Relaxed structures: P-3m1 Ni2In3(01-11) on Pnnm NiSb2(101)

3 cells of Ni2In3(01-11) on 2 of NiSb2(101), with [1-101] along [1-1-1]; the film is strained by −1.8% and −3.0% in the plane and +2.2% along its normal. The learned potential PET-MAD placed the film on the substrate, for up to three pairs of terminations. DFT then relaxed up to 6 Å on each side of the interface, with the rest of the substrate held and the rest of the film rigid, and the same atoms of each slab alone.

The interface (36 In, 40 Ni and 32 Sb atoms), relaxed in r2SCAN+rVV10:
108
Lattice="6.2945 6.4464 0 -6.2945 6.4464 0 0 0 38.4" pbc="T T F"
Sb 0.939 2.286 7.476
Sb -4.085 5.511 7.483
Sb 2.21 5.511 7.483
Sb 0.939 8.732 7.476
Ni 0.052 0.081 8.268
Ni -3.2 3.307 8.273
Ni 3.094 3.307 8.273
Ni 0.052 6.528 8.268
Sb -0.86 4.196 8.654
Sb -2.284 7.424 8.653
Sb 4.01 7.424 8.653
Sb -0.86 10.643 8.654
Sb 2.241 3.59 10.549
Sb -5.391 6.813 10.547
Sb 0.903 6.813 10.547
Sb 2.241 10.037 10.549
Ni -0.02 4.512 11.137
Ni -3.13 7.738 11.137
Ni 3.165 7.738 11.137
Ni -0.02 10.959 11.137
Sb -0.889 2.211 11.829
Sb -2.261 5.435 11.828
Sb 4.034 5.435 11.828
Sb -0.889 8.658 11.829
Sb 0.881 4.596 13.544
Sb 0.865 11.037 13.534
Sb -4.001 7.849 13.572
Sb 2.258 7.812 13.579
Ni -0.004 2.287 14.221
Ni -3.166 5.51 14.203
Ni 3.142 5.493 14.214
Ni -0.014 8.743 14.272
Sb 5.397 6.411 14.845
Sb -2.283 3.219 14.91
Sb -0.892 6.414 14.857
Sb -2.256 9.659 15.013
Sb -4.073 5.666 16.617
Sb 0.89 2.4 16.714
Sb 2.301 5.595 16.683
Sb 0.801 8.916 16.767
Ni -0.062 0.096 17.199
Ni 0.044 6.552 17.184
Ni -3.189 3.371 17.285
Ni 3.174 3.306 17.44
Sb -0.887 4.316 17.798
Sb 4.064 7.594 17.828
Sb -2.217 7.396 17.962
Sb -0.918 10.846 18.328
In 1.443 6.601 19.504
In 1.758 2.35 19.634
In -4.293 4.458 19.563
Ni 3.419 4.414 20.004
Ni 3.356 8.688 19.964
Ni -2.847 6.615 20.248
In -1.508 4.422 20.619
In 4.622 6.622 20.668
In -1.629 8.715 20.759
Ni -0.295 10.881 20.999
Ni -0.255 2.278 21.346
Ni -0.303 6.6 21.429
In -5.026 6.578 21.542
In 1.342 4.49 21.616
In 1.293 8.739 21.568
In 3.982 4.446 22.77
In -2.405 6.548 22.846
In 3.916 8.771 22.753
Ni -0.724 4.429 23.194
Ni 5.556 6.597 23.168
Ni -0.711 8.736 23.23
In 0.584 10.899 23.702
In 0.588 2.287 23.775
In 0.579 6.589 23.814
Ni 1.897 4.437 24.408
Ni -4.431 6.58 24.449
Ni 1.878 8.76 24.411
In -2.809 4.424 24.794
In 3.486 6.601 24.761
In -2.811 8.742 24.776
In -0.194 4.446 25.94
In 6.101 6.595 25.94
In -0.194 8.743 25.94
Ni 1.39 2.296 26.285
Ni 1.39 6.593 26.285
Ni 1.39 10.891 26.285
In 2.707 4.444 26.927
In -3.588 6.593 26.927
In 2.707 8.742 26.927
Ni -2.249 4.444 27.517
Ni 4.045 6.593 27.517
Ni -2.249 8.742 27.517
In -0.691 2.296 27.897
In -0.691 6.593 27.897
In -0.691 10.891 27.897
In 1.98 2.292 29.032
In -4.314 4.441 29.032
In 1.98 6.59 29.032
Ni 3.56 4.442 29.452
Ni -2.734 6.591 29.452
Ni 3.56 8.739 29.452
In -1.589 4.442 30.326
In 4.706 6.591 30.326
In -1.589 8.74 30.326
Ni -0.159 2.294 30.459
Ni -0.159 6.592 30.459
Ni -0.159 10.89 30.459
In 1.343 4.442 30.972
In -4.951 6.591 30.972
In 1.343 8.739 30.972

The strained slab of P-3m1 Ni2In3(01-11) alone (36 In and 24 Ni atoms), relaxed in r2SCAN+rVV10:
60
Lattice="6.2945 6.4464 0 -6.2945 6.4464 0 0 0 25.6" pbc="T T F"
In 1.985 2.265 7.221
In 1.984 6.562 7.219
In 1.984 10.859 7.22
Ni 3.506 4.413 7.692
Ni -2.789 6.562 7.692
Ni 3.505 8.711 7.692
In -1.389 4.413 7.845
In 4.905 6.562 7.845
In -1.389 8.711 7.844
Ni -0.243 2.264 8.715
Ni -0.243 6.562 8.715
Ni -0.244 10.859 8.715
In 1.33 4.414 9.104
In -4.965 6.562 9.103
In 1.329 8.71 9.104
In -2.3 6.562 10.249
In 3.994 8.71 10.25
In 3.995 4.413 10.25
Ni -0.72 4.413 10.633
Ni 5.575 6.562 10.634
Ni -0.72 8.711 10.634
In 0.599 2.264 11.221
In 0.598 6.562 11.221
In 0.599 10.859 11.22
Ni 1.915 4.413 11.885
Ni -4.379 6.562 11.885
Ni 1.915 8.71 11.885
In -2.785 4.413 12.222
In 3.509 6.561 12.222
In -2.785 8.71 12.222
In -0.164 4.414 13.388
In 6.13 6.563 13.388
In -0.164 8.712 13.388
Ni 1.419 2.264 13.732
Ni 1.419 6.561 13.732
Ni 1.419 10.859 13.732
In 2.736 4.412 14.374
In -3.558 6.561 14.374
In 2.736 8.71 14.374
Ni -2.22 4.412 14.964
Ni 4.075 6.561 14.964
Ni -2.22 8.71 14.964
In -0.661 2.264 15.345
In -0.661 6.561 15.345
In -0.661 10.859 15.345
In 2.01 2.26 16.48
In -4.285 4.409 16.48
In 2.01 6.558 16.48
Ni 3.59 4.41 16.899
Ni -2.705 6.559 16.899
Ni 3.59 8.707 16.899
In -1.559 4.41 17.774
In 4.735 6.559 17.774
In -1.559 8.708 17.774
Ni -0.13 2.263 17.906
Ni -0.13 6.56 17.906
Ni -0.13 10.858 17.906
In 1.373 4.41 18.419
In -4.922 6.559 18.419
In 1.373 8.708 18.419
